Relaxed structures: Fm-3m KF(100) on I4/mmm Rb2HgO2(110)

6 cells of KF(100) on 2 of Rb2HgO2(110), with [01-1] along [1-1-1]; the film is strained by +3.8% and −4.9% in the plane and +0.4% along its normal. The learned potential PET-MAD placed the film on the substrate, for up to three pairs of terminations. DFT then relaxed up to 6 Å on each side of the interface, with the rest of the substrate held and the rest of the film rigid, and the same atoms of each slab alone.

The interface (42 F, 14 Hg, 42 K, 28 O and 28 Rb atoms), relaxed in r2SCAN+rVV10:
154
Lattice="2.8901 7.1313 0 -8.6702 7.1313 0 0 0 50.4" pbc="T T F"
Rb -2.894 2.426 7.105
Rb -0.002 4.703 7.109
Rb -5.784 9.557 7.105
Rb -2.891 11.834 7.109
O -0.006 1.966 7.181
O -2.892 5.162 7.182
Hg -2.891 7.129 7.169
Hg 2.889 7.129 7.169
O -2.897 9.097 7.181
O -5.782 12.293 7.182
Rb -0.003 2.396 10.04
Rb -2.892 4.737 10.04
O -5.781 5.163 9.972
O -0.001 5.163 9.972
Hg -5.782 7.131 9.976
Hg -0.002 7.131 9.976
O -5.789 9.1 9.967
O -0.009 9.1 9.967
Rb -2.894 9.527 10.04
Rb -5.782 11.868 10.04
Hg 0 0 12.916
O 0 1.984 12.916
Rb -2.89 2.386 12.916
Rb 0 4.745 12.916
O -2.89 5.147 12.916
Hg -2.89 7.131 12.916
O -2.89 9.115 12.916
Rb -5.78 9.518 12.916
Rb -2.89 11.876 12.916
O -5.78 12.279 12.916
Rb 0 2.386 15.807
Rb -2.89 4.745 15.807
O -5.78 5.147 15.807
O 0 5.147 15.807
Hg -5.78 7.131 15.807
Hg 0 7.131 15.807
O -5.78 9.115 15.807
O 0 9.115 15.807
Rb -2.89 9.518 15.807
Rb -5.78 11.876 15.807
Hg 0 0 18.697
O 0 1.984 18.697
Rb -2.89 2.386 18.697
Rb 0 4.745 18.697
O -2.89 5.147 18.697
Hg -2.89 7.131 18.697
O -2.89 9.115 18.697
Rb -5.78 9.518 18.697
Rb -2.89 11.876 18.697
O -5.78 12.279 18.697
Rb 0.008 2.418 21.573
Rb -2.888 4.699 21.564
O -5.761 5.159 21.64
O 0.011 5.16 21.599
Hg 0.005 7.124 21.571
O -5.787 9.105 21.639
O 0 9.086 21.584
Rb -2.898 9.473 21.577
Rb -5.758 11.924 21.586
Hg -5.773 7.132 21.661
Hg -3.043 6.88 24.4
Hg -8.497 7.365 24.435
O -3.022 8.844 24.416
Rb -5.802 9.781 24.441
O 0.087 2.207 24.468
O -2.97 4.908 24.452
Rb -0.03 4.899 24.496
Rb 0.034 9.347 24.479
Rb -2.848 11.6 24.455
O -5.61 12.533 24.454
K 0.121 2.863 27.273
K -3.132 4.28 27.265
F -0.692 5.417 27.267
F 0.571 8.86 27.263
F -4.245 6.523 27.449
K 1.699 6.471 27.386
K -1.832 7.814 27.362
F -2.666 10.258 27.443
F -7.464 7.743 27.486
K -5.022 8.892 27.514
F -6.155 11.145 27.457
K -3.817 12.499 27.477
F 0.13 2.967 30.005
F -3.156 4.174 29.999
K -0.777 5.358 29.966
K -4.175 6.514 30.048
F 1.63 6.544 30.007
F -1.771 7.729 29.995
K 0.64 8.916 29.966
K -2.676 10.141 30.043
K -7.527 7.752 30.065
F -5.085 8.919 30.078
K -6.131 11.265 30.051
F -3.724 12.482 30.066
K 0.175 2.975 32.673
K -3.197 4.164 32.673
F -0.789 5.353 32.673
F -4.16 6.541 32.673
K 1.62 6.541 32.673
F -7.532 7.73 32.673
K -1.752 7.73 32.673
K -5.124 8.918 32.673
F 0.656 8.918 32.673
F -2.715 10.107 32.673
F -6.087 11.295 32.673
K -3.679 12.484 32.673
F 0.175 2.975 35.322
F -3.197 4.164 35.322
K -0.789 5.353 35.322
K -4.16 6.541 35.322
F 1.62 6.541 35.322
K -7.532 7.73 35.322
F -1.752 7.73 35.322
F -5.124 8.918 35.322
K 0.656 8.918 35.322
K -2.715 10.107 35.322
K -6.087 11.295 35.322
F -3.679 12.484 35.322
K 0.175 2.975 37.971
K -3.197 4.164 37.971
F -0.789 5.353 37.971
F -4.16 6.541 37.971
K 1.62 6.541 37.971
F -7.532 7.73 37.971
K -1.752 7.73 37.971
K -5.124 8.918 37.971
F 0.656 8.918 37.971
F -2.715 10.107 37.971
F -6.087 11.295 37.971
K -3.679 12.484 37.971
F 0.173 2.978 40.633
F -3.199 4.167 40.633
K -0.779 5.36 40.622
K -4.15 6.549 40.622
F 1.618 6.544 40.633
K -7.522 7.737 40.622
F -1.754 7.733 40.633
F -5.126 8.921 40.633
K 0.666 8.926 40.622
K -2.705 10.115 40.622
K -6.077 11.303 40.622
F -3.681 12.487 40.633
F -0.791 5.351 43.248
F -4.163 6.54 43.248
F -7.535 7.728 43.248
F 0.654 8.917 43.248
F -2.718 10.105 43.248
F -6.09 11.294 43.248
K 0.174 2.975 43.272
K -3.198 4.164 43.272
K 1.619 6.541 43.272
K -1.753 7.729 43.272
K -5.124 8.918 43.272
K -3.679 12.483 43.272

The strained slab of Fm-3m KF(100) alone (42 F and 42 K atoms), relaxed in r2SCAN+rVV10:
84
Lattice="2.8901 7.1313 0 -8.6702 7.1313 0 0 0 30.24" pbc="T T F"
K 0.181 2.977 7.17
K -3.19 4.165 7.17
F -0.783 5.354 7.189
F -4.154 6.542 7.189
K 1.626 6.543 7.17
F -7.526 7.731 7.189
K -1.745 7.731 7.17
K -5.117 8.92 7.17
F 0.662 8.919 7.189
F -2.709 10.108 7.189
F -6.081 11.296 7.189
K -3.672 12.485 7.17
F 0.181 2.977 9.816
F -3.191 4.166 9.816
K -0.782 5.354 9.823
K -4.153 6.543 9.823
F 1.626 6.543 9.816
K -7.525 7.731 9.823
F -1.746 7.731 9.816
F -5.118 8.92 9.816
K 0.663 8.92 9.823
K -2.708 10.108 9.823
K -6.08 11.297 9.823
F -3.673 12.486 9.816
K 0.182 2.977 12.471
K -3.19 4.165 12.471
F -0.781 5.354 12.471
F -4.153 6.543 12.471
K 1.627 6.543 12.471
F -7.525 7.731 12.471
K -1.745 7.731 12.471
K -5.116 8.92 12.471
F 0.664 8.92 12.471
F -2.708 10.108 12.471
F -6.08 11.297 12.471
K -3.671 12.485 12.471
F 0.182 2.977 15.12
F -3.19 4.165 15.12
K -0.781 5.354 15.12
K -4.153 6.543 15.12
F 1.627 6.543 15.12
K -7.525 7.731 15.12
F -1.745 7.731 15.12
F -5.116 8.92 15.12
K 0.664 8.92 15.12
K -2.708 10.108 15.12
K -6.08 11.297 15.12
F -3.671 12.485 15.12
K 0.182 2.977 17.769
K -3.19 4.165 17.769
F -0.781 5.354 17.769
F -4.153 6.543 17.769
K 1.627 6.543 17.769
F -7.525 7.731 17.769
K -1.745 7.731 17.769
K -5.116 8.92 17.769
F 0.664 8.92 17.769
F -2.708 10.108 17.769
F -6.08 11.297 17.769
K -3.671 12.485 17.769
F 0.18 2.98 20.431
F -3.192 4.169 20.431
K -0.771 5.362 20.42
F 1.625 6.546 20.431
K -4.143 6.551 20.42
K -7.515 7.739 20.42
F -1.747 7.734 20.431
F -5.118 8.923 20.431
K 0.674 8.928 20.42
K -2.698 10.116 20.42
K -6.07 11.305 20.42
F -3.673 12.489 20.431
F -0.784 5.353 23.047
F -4.156 6.541 23.047
F -7.527 7.73 23.047
F 0.661 8.918 23.047
F -2.711 10.107 23.047
F -6.082 11.296 23.047
K 0.181 2.977 23.07
K -3.19 4.165 23.07
K 1.626 6.542 23.07
K -1.745 7.731 23.07
K -5.117 8.919 23.07
K -3.672 12.485 23.07
